Relaxed crystal structures

Na2Zn(CO3)2 (R-3m), relaxed in r2SCAN:
{"group": "R-3m", "cell": {"a": 4.975, "c": 16.367}, "sites": [["Na", "6c", 0, 0, 0.207], ["Zn", "3a", 0, 0, 0], ["C", "6c", 0, 0, 0.4124], ["O", "18h", 0.1491, 0.8509, 0.5854]]}

Na2Mg(CO3)2 (R-3m), relaxed in r2SCAN:
{"group": "R-3m", "cell": {"a": 4.983, "c": 16.188}, "sites": [["Na", "6c", 0, 0, 0.2083], ["Mg", "3a", 0, 0, 0], ["C", "6c", 0, 0, 0.4115], ["O", "18h", 0.1486, 0.8514, 0.587]]}
